Relaxed structures from a DFT study of C at the Σ5 (210)[001] symmetric tilt grain boundary in fcc Cu

They can include metastable forms and reference structures, such as a clean host or a free molecule. Learned potentials proposed many of the starting structures, and made any amorphous part.

A periodic cell (CCu180), relaxed in r2SCAN with the first 30 atoms held:
181
Lattice="10.727 0 0 3.5757 7.9954 0 0 0 24.6857" pbc="T T T"
Cu 2.682 3.903 0
Cu 6.257 3.903 0
Cu 9.833 3.903 0
Cu 4.47 7.901 0
Cu 8.045 7.901 0
Cu 11.621 7.901 0
Cu 4.47 2.358 1.133
Cu 8.045 2.358 1.133
Cu 11.621 2.358 1.133
Cu 6.257 6.355 1.133
Cu 9.833 6.355 1.133
Cu 13.409 6.355 1.133
Cu 2.682 0.771 1.672
Cu 6.257 0.771 1.672
Cu 9.833 0.771 1.672
Cu 4.47 4.769 1.672
Cu 8.045 4.769 1.672
Cu 11.621 4.769 1.672
Cu 2.682 0.771 23.013
Cu 6.257 0.771 23.013
Cu 9.833 0.771 23.013
Cu 4.47 4.769 23.013
Cu 8.045 4.769 23.013
Cu 11.621 4.769 23.013
Cu 4.47 2.358 23.553
Cu 8.045 2.358 23.553
Cu 11.621 2.358 23.553
Cu 6.257 6.355 23.553
Cu 9.833 6.355 23.553
Cu 13.409 6.355 23.553
Cu 2.683 3.205 2.56
Cu 6.257 3.206 2.56
Cu 9.833 3.204 2.559
Cu 4.47 7.203 2.561
Cu 8.045 7.202 2.558
Cu 11.62 7.201 2.56
Cu 0.895 1.566 3.4
Cu 4.471 1.565 3.402
Cu 8.041 1.564 3.4
Cu 2.681 5.563 3.401
Cu 6.256 5.563 3.402
Cu 9.833 5.563 3.403
Cu 4.47 3.982 4.154
Cu 8.043 3.981 4.152
Cu 11.621 3.981 4.155
Cu 6.26 7.979 4.151
Cu 9.831 7.978 4.153
Cu 13.407 7.98 4.153
Cu 2.684 2.383 4.963
Cu 6.256 2.383 4.965
Cu 9.831 2.383 4.96
Cu 4.469 6.38 4.964
Cu 8.045 6.379 4.964
Cu 11.62 6.38 4.966
Cu 0.896 0.777 5.77
Cu 4.47 0.776 5.781
Cu 8.04 0.775 5.774
Cu 2.683 4.774 5.779
Cu 6.257 4.773 5.777
Cu 9.831 4.772 5.78
Cu 4.47 3.175 6.556
Cu 8.044 3.178 6.554
Cu 11.621 3.176 6.554
Cu 6.261 7.176 6.553
Cu 9.827 7.173 6.553
Cu 13.409 7.175 6.553
Cu 9.83 1.577 7.349
Cu 2.684 1.572 7.367
Cu 6.256 1.571 7.369
Cu 4.474 5.566 7.366
Cu 8.042 5.569 7.366
Cu 11.617 5.566 7.365
Cu 2.682 3.967 8.179
Cu 6.259 3.969 8.179
Cu 9.829 3.969 8.192
Cu 4.481 7.968 8.161
Cu 8.043 7.971 8.192
Cu 11.609 7.963 8.168
Cu 4.472 2.383 8.935
Cu 8.042 2.39 8.933
Cu 11.618 2.391 8.93
Cu 6.258 6.387 8.932
Cu 9.825 6.388 8.927
Cu 13.412 6.37 8.923
Cu 9.836 0.726 9.69
Cu 2.659 0.763 9.789
Cu 6.273 0.755 9.797
Cu 4.474 4.73 9.772
Cu 8.043 4.76 9.774
Cu 11.614 4.751 9.774
Cu 4.473 7.165 10.626
Cu 11.634 7.166 10.632
Cu 2.665 3.172 10.666
Cu 6.275 3.171 10.672
Cu 9.828 3.234 10.709
Cu 8.023 7.198 10.667
Cu 0.833 1.585 11.202
Cu 4.466 1.602 11.208
Cu 8.105 1.575 11.2
Cu 2.696 5.583 11.206
Cu 6.246 5.593 11.207
Cu 9.825 5.653 11.208
Cu 2.652 0.062 12.342
Cu 6.272 0.068 12.342
C 9.831 1.975 12.34
Cu 4.472 4.026 12.342
Cu 11.65 4.15 12.343
Cu 8.009 4.151 12.343
Cu 13.421 7.93 12.343
Cu 0.83 1.583 13.488
Cu 4.465 1.603 13.476
Cu 8.105 1.579 13.484
Cu 2.697 5.584 13.481
Cu 6.245 5.591 13.479
Cu 9.823 5.651 13.48
Cu 2.663 3.171 14.015
Cu 6.272 3.171 14.012
Cu 9.829 3.232 13.975
Cu 8.022 7.198 14.015
Cu 4.474 7.165 14.062
Cu 11.632 7.168 14.053
Cu 2.659 0.765 14.896
Cu 6.271 0.754 14.887
Cu 4.472 4.729 14.913
Cu 8.042 4.759 14.912
Cu 11.615 4.752 14.911
Cu 9.833 0.727 14.998
Cu 4.469 2.383 15.749
Cu 8.038 2.391 15.753
Cu 11.62 2.392 15.757
Cu 6.258 6.387 15.754
Cu 9.825 6.389 15.759
Cu 13.411 6.372 15.762
Cu 2.682 3.967 16.506
Cu 6.255 3.969 16.507
Cu 9.828 3.968 16.492
Cu 4.482 7.968 16.523
Cu 8.041 7.971 16.492
Cu 11.606 7.963 16.517
Cu 2.684 1.573 17.319
Cu 6.252 1.57 17.317
Cu 9.83 1.579 17.337
Cu 4.472 5.567 17.319
Cu 8.041 5.569 17.32
Cu 11.617 5.566 17.319
Cu 4.47 3.176 18.13
Cu 8.041 3.177 18.132
Cu 11.621 3.178 18.132
Cu 6.262 7.176 18.133
Cu 9.825 7.173 18.133
Cu 13.408 7.176 18.131
Cu 0.896 0.778 18.913
Cu 4.47 0.774 18.906
Cu 8.04 0.775 18.91
Cu 2.681 4.774 18.906
Cu 6.257 4.773 18.909
Cu 9.831 4.77 18.904
Cu 2.683 2.383 19.722
Cu 6.256 2.381 19.722
Cu 9.831 2.384 19.727
Cu 4.47 6.381 19.719
Cu 8.044 6.378 19.723
Cu 11.619 6.379 19.718
Cu 4.469 3.982 20.532
Cu 8.044 3.979 20.534
Cu 11.62 3.981 20.531
Cu 6.258 7.979 20.535
Cu 9.831 7.977 20.535
Cu 13.408 7.98 20.531
Cu 0.894 1.565 21.286
Cu 4.469 1.564 21.285
Cu 8.044 1.564 21.285
Cu 2.682 5.563 21.283
Cu 6.257 5.563 21.283
Cu 9.833 5.561 21.283
Cu 2.682 3.205 22.125
Cu 6.256 3.204 22.126
Cu 9.834 3.204 22.127
Cu 4.469 7.202 22.124
Cu 8.045 7.2 22.128
Cu 11.621 7.2 22.125

A periodic cell (CCu180), relaxed in r2SCAN with the first 30 atoms held:
181
Lattice="10.727 0 0 3.5757 7.9954 0 0 0 24.6857" pbc="T T T"
Cu 2.682 3.903 0
Cu 6.257 3.903 0
Cu 9.833 3.903 0
Cu 4.47 7.901 0
Cu 8.045 7.901 0
Cu 11.621 7.901 0
Cu 4.47 2.358 1.133
Cu 8.045 2.358 1.133
Cu 11.621 2.358 1.133
Cu 6.257 6.355 1.133
Cu 9.833 6.355 1.133
Cu 13.409 6.355 1.133
Cu 2.682 0.771 1.672
Cu 6.257 0.771 1.672
Cu 9.833 0.771 1.672
Cu 4.47 4.769 1.672
Cu 8.045 4.769 1.672
Cu 11.621 4.769 1.672
Cu 2.682 0.771 23.013
Cu 6.257 0.771 23.013
Cu 9.833 0.771 23.013
Cu 4.47 4.769 23.013
Cu 8.045 4.769 23.013
Cu 11.621 4.769 23.013
Cu 4.47 2.358 23.553
Cu 8.045 2.358 23.553
Cu 11.621 2.358 23.553
Cu 6.257 6.355 23.553
Cu 9.833 6.355 23.553
Cu 13.409 6.355 23.553
Cu 2.681 3.204 2.558
Cu 6.258 3.203 2.56
Cu 9.832 3.203 2.559
Cu 4.469 7.202 2.555
Cu 8.044 7.202 2.556
Cu 11.621 7.202 2.555
Cu 0.892 1.565 3.397
Cu 4.468 1.565 3.399
Cu 8.044 1.564 3.399
Cu 2.679 5.562 3.396
Cu 6.255 5.562 3.397
Cu 9.832 5.561 3.397
Cu 4.468 3.98 4.147
Cu 8.042 3.979 4.15
Cu 6.254 7.979 4.148
Cu 9.831 7.979 4.144
Cu 13.407 7.978 4.146
Cu 11.618 3.979 4.151
Cu 2.679 2.381 4.96
Cu 6.256 2.378 4.962
Cu 9.829 2.38 4.961
Cu 4.466 6.38 4.954
Cu 8.042 6.377 4.954
Cu 11.62 6.38 4.954
Cu 0.888 0.776 5.769
Cu 4.467 0.772 5.77
Cu 8.044 0.774 5.773
Cu 2.68 4.773 5.766
Cu 6.252 4.771 5.765
Cu 9.829 4.771 5.769
Cu 4.468 3.169 6.543
Cu 8.04 3.172 6.548
Cu 11.618 3.172 6.546
Cu 6.252 7.171 6.541
Cu 9.83 7.171 6.535
Cu 13.407 7.175 6.545
Cu 4.466 5.568 7.348
Cu 8.037 5.567 7.349
Cu 11.621 5.567 7.349
Cu 2.675 1.567 7.356
Cu 6.255 1.558 7.364
Cu 9.83 1.57 7.364
Cu 2.683 3.964 8.155
Cu 6.249 3.963 8.156
Cu 9.826 3.968 8.167
Cu 4.466 7.966 8.163
Cu 8.034 7.961 8.16
Cu 11.621 7.962 8.166
Cu 4.468 2.374 8.921
Cu 8.036 2.379 8.929
Cu 11.617 2.39 8.926
Cu 6.245 6.383 8.922
Cu 9.827 6.39 8.904
Cu 13.412 6.387 8.924
Cu 4.467 4.749 9.741
Cu 8.015 4.756 9.735
Cu 11.639 4.767 9.737
Cu 6.244 0.725 9.772
Cu 2.676 0.752 9.751
Cu 9.836 0.756 9.764
Cu 2.705 3.181 10.619
Cu 6.221 3.169 10.627
Cu 9.829 3.171 10.635
Cu 4.469 7.189 10.64
Cu 8.005 7.19 10.634
Cu 11.648 7.192 10.642
Cu 0.919 1.578 11.201
Cu 4.454 1.58 11.207
Cu 8.019 1.572 11.204
Cu 2.712 5.588 11.202
Cu 6.224 5.581 11.203
Cu 9.821 5.676 11.172
Cu 2.667 0.025 12.342
Cu 6.244 0.05 12.344
Cu 9.847 0.034 12.343
Cu 4.462 4.019 12.341
Cu 7.895 3.986 12.347
Cu 11.761 4.001 12.341
C 9.827 4.127 12.343
Cu 0.924 1.579 13.484
Cu 4.453 1.578 13.478
Cu 8.019 1.571 13.485
Cu 2.711 5.59 13.483
Cu 6.222 5.581 13.483
Cu 9.83 5.669 13.525
Cu 4.468 7.19 14.044
Cu 8.007 7.187 14.048
Cu 11.65 7.193 14.046
Cu 2.707 3.183 14.063
Cu 6.218 3.167 14.058
Cu 9.833 3.165 14.051
Cu 6.243 0.726 14.916
Cu 2.678 0.75 14.934
Cu 9.839 0.757 14.923
Cu 4.467 4.75 14.944
Cu 8.013 4.757 14.951
Cu 11.644 4.765 14.951
Cu 4.466 2.375 15.764
Cu 8.037 2.381 15.756
Cu 11.622 2.39 15.76
Cu 6.244 6.383 15.765
Cu 9.828 6.393 15.785
Cu 13.415 6.388 15.763
Cu 2.686 3.964 16.532
Cu 6.247 3.962 16.529
Cu 9.829 3.97 16.517
Cu 4.468 7.966 16.523
Cu 8.033 7.961 16.527
Cu 11.623 7.964 16.518
Cu 2.677 1.566 17.332
Cu 6.256 1.558 17.321
Cu 9.832 1.572 17.321
Cu 4.466 5.568 17.338
Cu 8.038 5.567 17.337
Cu 11.623 5.569 17.337
Cu 4.468 3.169 18.145
Cu 8.041 3.173 18.137
Cu 11.619 3.175 18.141
Cu 6.252 7.171 18.147
Cu 13.408 7.176 18.14
Cu 9.832 7.172 18.151
Cu 0.89 0.775 18.916
Cu 4.468 0.771 18.918
Cu 8.045 0.773 18.912
Cu 2.682 4.773 18.92
Cu 6.254 4.769 18.921
Cu 9.831 4.772 18.917
Cu 2.68 2.38 19.728
Cu 6.256 2.376 19.724
Cu 9.831 2.381 19.724
Cu 4.466 6.379 19.732
Cu 8.043 6.376 19.732
Cu 11.622 6.379 19.73
Cu 4.468 3.979 20.54
Cu 8.045 3.98 20.536
Cu 11.619 3.98 20.536
Cu 6.256 7.979 20.539
Cu 9.834 7.977 20.541
Cu 13.408 7.979 20.538
Cu 0.893 1.564 21.287
Cu 4.469 1.563 21.288
Cu 8.046 1.563 21.287
Cu 2.681 5.561 21.291
Cu 6.256 5.56 21.29
Cu 9.834 5.561 21.289
Cu 2.681 3.204 22.128
Cu 6.258 3.203 22.125
Cu 9.833 3.204 22.126
Cu 4.47 7.202 22.13
Cu 8.045 7.201 22.128
Cu 11.621 7.201 22.13

A periodic cell (CCu179), relaxed in r2SCAN with the first 30 atoms held:
180
Lattice="10.727 0 0 3.5757 7.9954 0 0 0 24.6857" pbc="T T T"
Cu 2.682 3.903 0
Cu 6.257 3.903 0
Cu 9.833 3.903 0
Cu 4.47 7.901 0
Cu 8.045 7.901 0
Cu 11.621 7.901 0
Cu 4.47 2.358 1.133
Cu 8.045 2.358 1.133
Cu 11.621 2.358 1.133
Cu 6.257 6.355 1.133
Cu 9.833 6.355 1.133
Cu 13.409 6.355 1.133
Cu 2.682 0.771 1.672
Cu 6.257 0.771 1.672
Cu 9.833 0.771 1.672
Cu 4.47 4.769 1.672
Cu 8.045 4.769 1.672
Cu 11.621 4.769 1.672
Cu 2.682 0.771 23.013
Cu 6.257 0.771 23.013
Cu 9.833 0.771 23.013
Cu 4.47 4.769 23.013
Cu 8.045 4.769 23.013
Cu 11.621 4.769 23.013
Cu 4.47 2.358 23.553
Cu 8.045 2.358 23.553
Cu 11.621 2.358 23.553
Cu 6.257 6.355 23.553
Cu 9.833 6.355 23.553
Cu 13.409 6.355 23.553
Cu 2.68 3.201 2.568
Cu 6.258 3.201 2.569
Cu 9.832 3.202 2.567
Cu 4.469 7.198 2.568
Cu 8.046 7.196 2.568
Cu 11.619 7.198 2.568
Cu 0.892 1.56 3.406
Cu 4.469 1.56 3.408
Cu 8.044 1.562 3.41
Cu 2.677 5.559 3.411
Cu 6.259 5.556 3.411
Cu 9.834 5.558 3.414
Cu 4.467 3.973 4.167
Cu 8.048 3.974 4.171
Cu 11.617 3.972 4.175
Cu 6.258 7.968 4.161
Cu 9.833 7.973 4.168
Cu 13.405 7.972 4.163
Cu 2.676 2.371 4.977
Cu 6.256 2.374 4.982
Cu 9.835 2.376 4.98
Cu 4.465 6.366 4.978
Cu 8.048 6.371 4.987
Cu 11.616 6.373 4.986
Cu 0.89 0.762 5.782
Cu 4.463 0.766 5.794
Cu 8.048 0.771 5.798
Cu 2.672 4.759 5.797
Cu 6.257 4.759 5.797
Cu 9.836 4.767 5.808
Cu 4.457 3.162 6.573
Cu 8.053 3.168 6.58
Cu 11.619 3.158 6.602
Cu 6.254 7.154 6.568
Cu 9.832 7.173 6.585
Cu 13.405 7.16 6.57
Cu 2.662 1.558 7.389
Cu 6.254 1.563 7.384
Cu 9.846 1.558 7.391
Cu 4.457 5.537 7.388
Cu 8.042 5.554 7.399
Cu 11.626 5.562 7.399
Cu 2.659 3.949 8.233
Cu 9.851 3.949 8.232
Cu 6.251 3.951 8.201
Cu 4.468 7.932 8.165
Cu 8.011 7.968 8.206
Cu 11.646 7.966 8.221
Cu 4.435 2.376 8.949
Cu 8.072 2.369 8.947
Cu 9.828 6.369 8.943
Cu 11.615 2.361 9.021
Cu 6.231 6.378 8.954
Cu 13.428 6.387 8.966
Cu 6.253 0.742 9.763
Cu 9.888 0.748 9.848
Cu 2.616 0.757 9.846
Cu 4.442 4.714 9.799
Cu 8.052 4.691 9.788
Cu 11.628 4.747 9.805
Cu 6.251 3.181 10.65
Cu 8.056 7.161 10.623
Cu 11.594 7.145 10.672
C 0.891 1.433 10.827
Cu 4.472 7.311 10.863
Cu 2.399 2.992 11.034
Cu 10.129 2.96 11.064
Cu 4.486 1.599 11.192
Cu 8.015 1.59 11.192
Cu 9.793 5.512 11.196
Cu 2.722 5.563 11.206
Cu 6.242 5.59 11.196
Cu 6.229 0.055 12.339
Cu 4.468 4.045 12.325
Cu 8.04 4.025 12.32
Cu 9.693 0.007 12.357
Cu 11.624 4.394 12.447
Cu 6.426 7.981 12.355
Cu 0.917 1.642 12.829
Cu 8.036 1.638 13.458
Cu 4.47 1.655 13.456
Cu 6.277 5.618 13.463
Cu 2.732 5.688 13.481
Cu 9.766 5.673 13.474
Cu 2.631 3.234 13.916
Cu 9.886 3.217 13.905
Cu 4.507 7.271 13.928
Cu 6.257 3.224 14.02
Cu 11.595 7.22 14.03
Cu 8.033 7.243 14.079
Cu 2.617 0.836 14.803
Cu 9.904 0.81 14.788
Cu 6.252 0.806 14.902
Cu 4.472 4.791 14.89
Cu 8.048 4.771 14.903
Cu 11.616 4.837 14.911
Cu 11.616 2.416 15.562
Cu 4.446 2.435 15.72
Cu 8.07 2.425 15.717
Cu 6.245 6.439 15.726
Cu 13.428 6.456 15.735
Cu 9.822 6.444 15.753
Cu 0.901 0.021 16.462
Cu 4.439 0.033 16.49
Cu 8.068 0.029 16.471
Cu 2.664 4.01 16.45
Cu 6.256 4.004 16.485
Cu 9.85 4.003 16.457
Cu 2.654 1.616 17.261
Cu 6.256 1.613 17.29
Cu 9.862 1.608 17.254
Cu 4.467 5.603 17.295
Cu 8.043 5.609 17.296
Cu 11.625 5.624 17.3
Cu 4.457 3.208 18.101
Cu 8.058 3.208 18.097
Cu 11.621 3.206 18.062
Cu 6.25 7.21 18.113
Cu 9.832 7.223 18.113
Cu 13.417 7.215 18.113
Cu 0.895 0.807 18.884
Cu 4.459 0.811 18.885
Cu 8.056 0.811 18.879
Cu 2.676 4.801 18.878
Cu 6.257 4.799 18.885
Cu 9.838 4.806 18.875
Cu 2.673 2.405 19.692
Cu 6.258 2.406 19.697
Cu 9.842 2.406 19.688
Cu 4.469 6.4 19.707
Cu 8.045 6.405 19.703
Cu 11.621 6.41 19.706
Cu 2.68 0.003 20.52
Cu 6.257 0.007 20.517
Cu 9.835 0.003 20.519
Cu 4.466 3.997 20.513
Cu 8.05 3.998 20.51
Cu 11.62 3.997 20.501
Cu 0.894 1.579 21.273
Cu 4.467 1.58 21.272
Cu 8.049 1.58 21.27
Cu 2.679 5.574 21.273
Cu 6.259 5.573 21.273
Cu 9.836 5.577 21.27
Cu 2.679 3.21 22.113
Cu 6.259 3.21 22.113
Cu 9.835 3.212 22.112
Cu 4.469 7.208 22.119
Cu 8.046 7.209 22.117
Cu 11.621 7.211 22.119

A periodic cell (CCu180), relaxed in r2SCAN with the first 30 atoms held:
181
Lattice="10.727 0 0 3.5757 7.9954 0 0 0 24.6857" pbc="T T T"
Cu 2.682 3.903 0
Cu 6.257 3.903 0
Cu 9.833 3.903 0
Cu 4.47 7.901 0
Cu 8.045 7.901 0
Cu 11.621 7.901 0
Cu 4.47 2.358 1.133
Cu 8.045 2.358 1.133
Cu 11.621 2.358 1.133
Cu 6.257 6.355 1.133
Cu 9.833 6.355 1.133
Cu 13.409 6.355 1.133
Cu 2.682 0.771 1.672
Cu 6.257 0.771 1.672
Cu 9.833 0.771 1.672
Cu 4.47 4.769 1.672
Cu 8.045 4.769 1.672
Cu 11.621 4.769 1.672
Cu 2.682 0.771 23.013
Cu 6.257 0.771 23.013
Cu 9.833 0.771 23.013
Cu 4.47 4.769 23.013
Cu 8.045 4.769 23.013
Cu 11.621 4.769 23.013
Cu 4.47 2.358 23.553
Cu 8.045 2.358 23.553
Cu 11.621 2.358 23.553
Cu 6.257 6.355 23.553
Cu 9.833 6.355 23.553
Cu 13.409 6.355 23.553
Cu 2.681 3.201 2.559
Cu 6.258 3.201 2.558
Cu 9.833 3.201 2.56
Cu 4.469 7.201 2.553
Cu 8.043 7.201 2.555
Cu 11.623 7.202 2.554
Cu 0.892 1.562 3.401
Cu 4.469 1.561 3.398
Cu 8.047 1.56 3.4
Cu 2.683 5.558 3.396
Cu 6.257 5.558 3.395
Cu 9.832 5.558 3.396
Cu 4.47 3.973 4.148
Cu 8.044 3.972 4.148
Cu 6.252 7.973 4.147
Cu 9.834 7.972 4.142
Cu 13.412 7.974 4.148
Cu 11.621 3.972 4.153
Cu 11.623 6.372 4.946
Cu 2.68 2.372 4.96
Cu 6.258 2.369 4.958
Cu 9.833 2.37 4.963
Cu 4.471 6.373 4.954
Cu 8.042 6.371 4.952
Cu 0.895 0.766 5.778
Cu 4.463 0.765 5.764
Cu 8.048 0.756 5.77
Cu 2.686 4.761 5.766
Cu 6.255 4.761 5.763
Cu 9.83 4.761 5.764
Cu 4.471 3.159 6.546
Cu 8.044 3.156 6.546
Cu 6.254 7.162 6.543
Cu 9.826 7.162 6.533
Cu 13.417 7.162 6.54
Cu 11.618 3.159 6.559
Cu 8.037 5.554 7.345
Cu 11.62 5.567 7.325
Cu 6.259 1.548 7.351
Cu 9.83 1.548 7.372
Cu 2.68 1.563 7.367
Cu 4.477 5.562 7.354
Cu 2.705 3.968 8.156
Cu 6.258 3.952 8.153
Cu 9.808 3.957 8.151
Cu 11.619 7.936 8.168
Cu 4.476 7.968 8.18
Cu 8.037 7.954 8.151
Cu 4.487 2.365 8.93
Cu 8.025 2.359 8.933
Cu 6.262 6.368 8.923
Cu 9.807 6.378 8.908
Cu 13.428 6.383 8.915
Cu 11.62 2.379 8.95
Cu 6.25 0.718 9.739
Cu 11.612 4.844 9.686
Cu 2.717 0.709 9.773
Cu 9.8 0.708 9.782
Cu 4.498 4.735 9.762
Cu 8.024 4.736 9.751
Cu 6.257 3.181 10.646
Cu 4.482 7.108 10.648
Cu 8.049 7.164 10.645
Cu 2.804 3.161 10.705
Cu 9.706 3.152 10.71
Cu 11.602 7.173 10.661
C 11.618 3.25 10.761
Cu 0.9 1.413 11.238
Cu 4.532 1.553 11.216
Cu 7.972 1.552 11.22
Cu 2.691 5.596 11.209
Cu 6.282 5.583 11.219
Cu 9.798 5.596 11.211
Cu 2.707 0.008 12.356
Cu 6.243 0.003 12.361
Cu 7.999 4.038 12.373
Cu 4.516 4.053 12.365
Cu 13.393 7.994 12.353
Cu 11.615 4.122 12.479
Cu 0.89 1.606 13.511
Cu 4.468 1.604 13.483
Cu 8.044 1.586 13.486
Cu 2.709 5.602 13.493
Cu 6.26 5.597 13.492
Cu 9.798 5.601 13.494
Cu 4.478 7.198 14.028
Cu 11.617 7.164 14.022
Cu 2.699 3.196 14.062
Cu 6.257 3.178 14.053
Cu 9.809 3.191 14.065
Cu 8.034 7.191 14.051
Cu 6.256 0.744 14.917
Cu 9.824 0.746 14.918
Cu 2.686 0.76 14.923
Cu 4.481 4.76 14.929
Cu 8.031 4.754 14.937
Cu 11.617 4.765 14.93
Cu 4.471 2.394 15.76
Cu 8.04 2.388 15.762
Cu 11.617 2.402 15.765
Cu 6.253 6.396 15.765
Cu 9.825 6.39 15.769
Cu 13.415 6.392 15.765
Cu 2.685 3.978 16.523
Cu 6.255 3.972 16.526
Cu 9.826 3.976 16.526
Cu 4.469 7.976 16.512
Cu 8.043 7.974 16.52
Cu 11.619 7.963 16.509
Cu 2.681 1.578 17.326
Cu 6.258 1.571 17.322
Cu 9.83 1.573 17.323
Cu 4.47 5.575 17.331
Cu 8.04 5.576 17.331
Cu 11.621 5.573 17.326
Cu 4.47 3.178 18.141
Cu 8.043 3.179 18.141
Cu 11.619 3.182 18.139
Cu 6.255 7.18 18.141
Cu 9.832 7.177 18.142
Cu 13.409 7.179 18.139
Cu 0.892 0.779 18.911
Cu 4.47 0.779 18.914
Cu 8.044 0.776 18.909
Cu 2.682 4.777 18.916
Cu 6.256 4.777 18.917
Cu 9.831 4.776 18.916
Cu 2.681 2.384 19.726
Cu 6.257 2.382 19.726
Cu 9.832 2.383 19.726
Cu 4.468 6.383 19.728
Cu 8.044 6.383 19.728
Cu 11.621 6.38 19.725
Cu 4.469 3.983 20.537
Cu 8.045 3.982 20.537
Cu 11.621 3.983 20.535
Cu 6.258 7.982 20.536
Cu 9.833 7.98 20.538
Cu 13.407 7.98 20.537
Cu 0.893 1.565 21.286
Cu 4.47 1.566 21.287
Cu 8.045 1.564 21.286
Cu 2.682 5.562 21.288
Cu 6.257 5.564 21.288
Cu 9.833 5.563 21.287
Cu 2.681 3.205 22.127
Cu 6.258 3.204 22.127
Cu 9.833 3.206 22.128
Cu 4.47 7.204 22.127
Cu 8.045 7.203 22.129
Cu 11.621 7.201 22.127

A periodic cell (CCu180), relaxed in r2SCAN with the first 30 atoms held:
181
Lattice="10.727 0 0 3.5757 7.9954 0 0 0 24.6857" pbc="T T T"
Cu 2.682 3.903 0
Cu 6.257 3.903 0
Cu 9.833 3.903 0
Cu 4.47 7.901 0
Cu 8.045 7.901 0
Cu 11.621 7.901 0
Cu 4.47 2.358 1.133
Cu 8.045 2.358 1.133
Cu 11.621 2.358 1.133
Cu 6.257 6.355 1.133
Cu 9.833 6.355 1.133
Cu 13.409 6.355 1.133
Cu 2.682 0.771 1.672
Cu 6.257 0.771 1.672
Cu 9.833 0.771 1.672
Cu 4.47 4.769 1.672
Cu 8.045 4.769 1.672
Cu 11.621 4.769 1.672
Cu 2.682 0.771 23.013
Cu 6.257 0.771 23.013
Cu 9.833 0.771 23.013
Cu 4.47 4.769 23.013
Cu 8.045 4.769 23.013
Cu 11.621 4.769 23.013
Cu 4.47 2.358 23.553
Cu 8.045 2.358 23.553
Cu 11.621 2.358 23.553
Cu 6.257 6.355 23.553
Cu 9.833 6.355 23.553
Cu 13.409 6.355 23.553
Cu 2.681 3.2 2.556
Cu 6.258 3.197 2.557
Cu 9.833 3.194 2.562
Cu 4.467 7.197 2.558
Cu 8.047 7.196 2.557
Cu 11.623 7.198 2.559
Cu 0.893 1.553 3.4
Cu 4.471 1.553 3.396
Cu 8.045 1.552 3.401
Cu 2.68 5.555 3.397
Cu 6.258 5.551 3.396
Cu 9.834 5.551 3.393
Cu 4.468 3.967 4.142
Cu 8.046 3.964 4.149
Cu 11.621 3.963 4.149
Cu 6.252 7.962 4.146
Cu 9.837 7.957 4.149
Cu 13.409 7.964 4.156
Cu 2.684 2.36 4.954
Cu 6.255 2.361 4.954
Cu 9.831 2.356 4.974
Cu 4.468 6.362 4.958
Cu 8.041 6.36 4.955
Cu 11.623 6.361 4.958
Cu 4.471 0.742 5.758
Cu 8.043 0.749 5.784
Cu 0.892 0.753 5.782
Cu 2.686 4.759 5.768
Cu 6.252 4.753 5.765
Cu 9.832 4.757 5.758
Cu 4.469 3.156 6.536
Cu 8.021 3.154 6.538
Cu 11.645 3.162 6.537
Cu 6.256 7.148 6.546
Cu 9.834 7.14 6.552
Cu 13.407 7.156 6.554
Cu 2.71 1.54 7.348
Cu 6.224 1.537 7.353
Cu 9.835 1.535 7.391
Cu 8.036 5.545 7.357
Cu 4.472 5.554 7.358
Cu 11.626 5.552 7.364
Cu 9.834 4.004 8.14
Cu 2.712 3.955 8.169
Cu 6.227 3.954 8.167
Cu 4.491 7.917 8.191
Cu 8.041 7.928 8.158
Cu 11.6 7.924 8.192
Cu 4.467 2.369 8.939
Cu 7.927 2.357 8.935
Cu 11.739 2.365 8.933
Cu 6.272 6.349 8.94
Cu 13.403 6.335 8.929
Cu 9.821 6.363 8.944
C 9.833 2.404 9.214
Cu 2.727 0.714 9.763
Cu 6.204 0.713 9.771
Cu 4.477 4.749 9.779
Cu 8.039 4.712 9.791
Cu 11.617 4.721 9.807
Cu 9.835 0.601 9.879
Cu 2.723 3.2 10.68
Cu 6.215 3.169 10.682
Cu 4.517 7.143 10.697
Cu 8.039 7.147 10.673
Cu 11.577 7.126 10.698
Cu 9.835 3.122 11.029
Cu 7.963 1.532 11.216
Cu 0.987 1.552 11.217
Cu 4.457 1.57 11.23
Cu 2.692 5.621 11.214
Cu 6.271 5.564 11.226
Cu 9.805 5.566 11.225
Cu 2.701 0.039 12.366
Cu 6.23 0.039 12.365
Cu 9.838 0.06 12.379
Cu 4.466 4.065 12.363
Cu 7.972 4.077 12.396
Cu 11.696 4.109 12.386
Cu 0.906 1.637 13.476
Cu 4.467 1.618 13.493
Cu 8.033 1.629 13.477
Cu 2.702 5.632 13.49
Cu 6.237 5.63 13.495
Cu 9.833 5.617 13.485
Cu 9.835 3.211 13.965
Cu 4.472 7.225 14.045
Cu 8.043 7.2 14.043
Cu 11.619 7.208 14.026
Cu 2.696 3.214 14.052
Cu 6.239 3.21 14.053
Cu 2.681 0.777 14.923
Cu 6.257 0.774 14.919
Cu 9.831 0.786 14.908
Cu 4.468 4.781 14.934
Cu 8.039 4.774 14.921
Cu 11.627 4.778 14.919
Cu 8.047 2.415 15.749
Cu 4.469 2.413 15.765
Cu 11.617 2.417 15.75
Cu 6.256 6.413 15.767
Cu 9.834 6.409 15.753
Cu 13.407 6.418 15.759
Cu 0.891 0 16.514
Cu 2.68 3.994 16.517
Cu 6.258 3.993 16.518
Cu 9.834 3.99 16.491
Cu 8.047 7.991 16.513
Cu 11.622 7.992 16.508
Cu 2.679 1.593 17.322
Cu 6.26 1.593 17.321
Cu 9.833 1.595 17.317
Cu 4.467 5.594 17.328
Cu 8.048 5.592 17.321
Cu 11.62 5.591 17.322
Cu 4.469 3.196 18.138
Cu 8.049 3.196 18.129
Cu 11.618 3.196 18.132
Cu 6.258 7.195 18.138
Cu 9.834 7.193 18.132
Cu 13.406 7.194 18.136
Cu 0.892 0.792 18.91
Cu 4.47 0.793 18.909
Cu 8.046 0.793 18.908
Cu 2.68 4.789 18.911
Cu 6.259 4.79 18.91
Cu 9.833 4.787 18.902
Cu 2.68 2.394 19.723
Cu 6.259 2.396 19.722
Cu 9.833 2.394 19.721
Cu 4.469 6.393 19.727
Cu 8.047 6.394 19.723
Cu 11.619 6.393 19.725
Cu 4.47 3.991 20.534
Cu 8.047 3.991 20.53
Cu 11.62 3.991 20.533
Cu 6.259 7.99 20.535
Cu 9.834 7.989 20.532
Cu 13.407 7.988 20.534
Cu 0.893 1.571 21.285
Cu 4.471 1.572 21.285
Cu 8.046 1.571 21.285
Cu 2.682 5.568 21.285
Cu 6.259 5.569 21.285
Cu 9.833 5.568 21.283
Cu 2.682 3.208 22.127
Cu 6.259 3.209 22.127
Cu 9.832 3.208 22.126
Cu 4.47 7.207 22.128
Cu 8.046 7.206 22.127
Cu 11.62 7.207 22.129
